Relaxed structures from a DFT study of these cases:
- an O vacancy with added N near the interface of amorphous Al2O3 on amorphous InGaZnO4
- an O vacancy near the interface of amorphous Al2O3 on amorphous InGaZnO4

They can include metastable forms and reference structures, such as a clean host or a free molecule. Learned potentials proposed many of the starting structures, and made any amorphous part.

A periodic cell (Al52Ga20In20NO157Zn20, charge -1), relaxed in HSE06:
270
Lattice="11 0 0 0 11 0 0 0 25.6374" pbc="T T T"
O 7.591 9.484 0.183
O 0.25 9.906 0.229
Ga 8.287 3.751 0.289
In 2.604 3.967 0.539
O 5.711 7.22 0.632
Zn 6.942 0.244 0.672
Zn 3.527 0.452 0.721
O 8.999 5.321 1.026
In 9.405 9.065 1.04
Ga 5.679 5.349 1.059
In 10.96 6.115 1.106
In 3.606 7.645 1.121
O 1.346 7.679 1.097
O 5.822 3.24 1.154
O 3.833 5.455 1.282
O 9.053 2.699 1.626
Zn 10.977 2.887 1.618
O 0.352 0.961 1.727
O 3.05 2.183 1.681
N 3.36 9.78 1.686
Zn 1.479 9.629 1.831
O 0.92 4.478 2.168
O 5.952 0.347 2.367
O 9.616 7.516 2.509
O 8.775 10.553 2.47
Ga 5.831 2.158 2.57
O 6.414 5.551 2.826
Zn 8.427 5.784 2.868
Ga 10.332 0.284 3.07
O 4.348 7.575 3.183
Ga 2.86 2.013 3.486
Zn 8.875 2.892 3.537
O 0.352 9.708 3.479
In 4.184 9.845 3.562
O 1.047 6.696 3.734
O 7.15 2.17 3.874
O 4.611 2.701 3.883
Zn 4.989 4.733 3.943
Ga 10.708 7.945 3.932
Ga 1.328 4.856 3.974
In 7.335 10.934 4.114
O 9.318 4.606 4.245
O 1.574 2.999 4.303
Zn 2.867 7.085 4.285
In 6.027 7.369 4.372
O 2.905 0.472 4.515
O 10.079 1.45 4.472
O 5.951 9.445 4.517
O 3.198 5.145 4.591
Zn 1.491 10.112 5.038
O 7.892 6.955 5.056
O 2.903 8.815 5.15
Ga 5.813 2.493 5.467
O 6.187 4.319 5.52
O 8.7 10.066 5.48
Zn 0.2 2.901 5.692
O 10.619 8.108 5.728
O 0.877 4.9 5.934
In 8.268 5.054 5.945
O 6.65 0.949 5.965
O 5.028 6.857 6.181
In 2.825 4.093 6.431
In 9.729 0.535 6.452
O 4.26 2.425 6.585
In 8.672 8.257 6.595
Zn 2.948 0.943 6.652
Zn 0.294 6.555 6.72
O 0.709 10.709 6.708
In 3.837 8.317 6.949
O 1.608 2.48 7.143
O 9.804 2.59 7.052
O 4.189 10.427 7.253
Zn 5.656 5.404 7.389
O 9.41 6.327 7.381
O 1.715 7.724 7.635
In 6.404 10.841 7.656
O 7.468 4.432 7.776
O 7.081 8.84 7.825
Ga 0.805 9.346 7.94
O 4.012 4.521 8.077
O 8.465 0.432 8.156
In 8.121 2.562 8.509
Ga 4.434 2.704 8.566
O 6.12 1.903 8.671
O 10.126 9.065 8.687
In 0.298 2.985 8.759
Zn 8.595 5.507 9.012
O 4.191 8.388 9.027
Ga 3.9 10.301 9.144
O 3.403 1.186 9.167
O 5.93 6.145 9.274
O 1.984 9.802 9.34
O 10.978 1.118 9.606
O 9.485 3.787 9.621
Zn 2.258 7.665 9.608
In 6.284 8.171 9.639
O 5.724 10.395 9.772
O 1.682 3.882 9.999
In 9.39 10.919 9.987
Zn 1.713 0.562 10.11
O 8.342 7.04 10.238
Ga 9.988 7.903 10.174
Ga 4.691 5.303 10.324
O 4.547 3.444 10.391
O 0.502 6.945 10.427
Zn 6.155 1.245 10.557
O 8.113 1.493 10.6
O 3.223 6.444 10.751
Ga 2.893 3.017 11.179
O 9.741 9.373 11.332
In 1.209 5.322 11.593
O 2.198 1.422 11.732
In 9.229 2.85 11.702
O 3.378 9.352 11.874
O 5.444 5.936 12.011
Zn 7.533 6.252 11.956
Ga 4.226 7.516 11.986
O 5.891 8.493 11.956
O 5.272 1.211 12.246
O 10.962 3.704 12.255
O 8.126 4.501 12.394
Zn 4.988 10.331 12.406
O 2.847 4.265 12.503
O 10.143 1.108 12.814
Ga 0.968 1.274 13.074
Ga 9.789 8.924 13.122
O 8.294 7.741 13.222
Zn 4.364 4.903 13.418
O 0.544 8.276 13.449
Ga 2.286 9.108 13.354
O 3.276 7.344 13.526
Ga 5.941 2.035 13.704
O 0.615 5.609 13.656
O 7.786 2.179 13.817
Ga 6.684 8.431 13.761
O 1.542 10.751 13.938
O 5.877 3.841 14.021
Al 0.067 3.996 14.035
Al 7.768 4.046 14.059
O 6.247 10.177 14.082
O 1.031 2.552 14.347
O 9.487 9.928 14.609
Al 0.657 6.973 14.667
In 9.311 1.06 14.796
O 9.462 3.826 14.843
O 7.478 5.565 15.042
O 3.11 9.219 15.126
O 5.749 7.595 15.223
Al 3.654 7.497 15.336
O 5.318 1.442 15.386
O 4.136 5.689 15.357
O 10.207 7.228 15.619
Al 1.953 10.432 15.678
Al 6.19 10.923 15.679
Al 5.838 5.668 15.821
O 1.985 6.768 15.762
O 3.083 3.401 15.86
Al 1.413 2.527 16.099
Al 2.466 5.046 16.106
Al 8.642 6.482 16.06
Al 9.834 8.964 16.066
O 7.828 0.306 16.229
O 0.682 4.268 16.152
O 2.245 0.998 16.326
Al 4.603 2.75 16.428
O 8.194 8.236 16.373
O 0.466 9.659 16.389
O 10.536 1.874 16.453
Al 9.842 3.577 16.664
O 5.757 4.087 16.781
O 5.534 9.742 16.798
Al 6.511 8.205 16.93
O 8.086 2.801 17.242
O 8.933 5.136 17.2
O 3.969 7.66 17.301
O 6.659 6.378 17.359
Al 7.292 4.312 17.622
O 2.728 10.156 17.698
Al 7.902 1.148 17.779
Al 4.193 9.307 17.85
O 4.295 1.924 17.941
O 2.537 5.214 17.876
O 1.539 2.574 18.076
Al 0.983 9.579 18.099
Al 2.631 1.05 18.158
Al 2.738 6.879 18.342
O 10.319 3.508 18.502
O 6.487 0.532 18.648
Al 1.145 4.31 18.618
O 1.374 7.943 18.57
O 10.191 9.091 18.576
Al 10.89 1.791 18.655
O 6.729 8.484 18.71
O 0.871 0.205 18.837
O 9.33 0.81 18.752
O 0.11 5.749 18.882
Al 7.199 6.774 19.145
Al 9.455 5.045 19.211
O 7.461 4.737 19.33
O 8.937 6.829 19.327
Al 10.691 7.434 19.28
Al 5.116 1.501 19.479
O 4.546 9.345 19.631
Al 9.48 10.304 19.661
Al 6.375 9.958 19.793
O 3.334 0.877 19.894
O 3.463 6.743 19.953
O 1.864 4.253 20.337
O 5.946 6.382 20.348
O 0.448 1.916 20.451
O 5.977 2.799 20.456
O 7.989 10.174 20.502
Al 0.973 0.201 20.727
Al 4.845 7.761 20.747
Al 6.144 4.619 20.792
O 2.055 9.754 20.847
O 5.564 0.348 20.877
O 9.766 4.704 20.937
O 0.103 7.471 21.003
Al 3.748 10.459 20.956
Al 2.943 5.476 21.055
O 10.439 10.382 21.087
O 6.203 8.782 21.437
Al 1.297 3.008 21.469
O 4.364 4.567 21.633
Al 6.583 1.661 21.824
Al 0.054 5.777 21.809
Al 1.654 8.175 21.779
O 3.614 8.263 22.003
O 1.823 6.286 22.149
Al 7.578 9.627 22.131
O 8.247 2.344 22.239
O 7.178 4.856 22.299
Al 8.864 4.207 22.389
O 1 0.469 22.532
O 2.681 2.465 22.5
O 0.435 3.984 22.626
O 3.858 10.947 22.756
Al 4.13 3.375 22.925
Al 10.599 10.246 22.874
O 6.97 0.109 22.998
O 9.048 9.082 22.968
O 5.591 2.397 23.128
O 9.769 5.946 23.066
Al 2.46 0.864 23.315
O 0.75 8.858 23.269
O 5.025 6.453 23.568
Al 4.132 7.914 23.638
Al 6.571 5.769 23.704
Al 9.27 7.47 23.739
Al 5.335 10.846 23.745
Al 8.699 1.733 23.856
O 9.977 0.526 24.16
O 9.309 3.546 24.175
O 7.57 7.18 24.16
O 5.359 9.134 24.223
Al 0.104 3.901 24.32
O 4.047 3.479 24.689
O 2.814 8.05 24.752
O 2.135 0.555 24.967
Al 5.691 2.634 25.028
Al 1.038 8.391 25.013
O 6.69 4.637 25.098
O 5.189 0.815 25.232
O 7.5 1.976 25.163
O 1.018 5.091 25.199
O 10.248 7.665 25.2
Al 6.56 8.24 25.173
O 0.523 2.542 25.332
Al 0.429 0.729 25.504
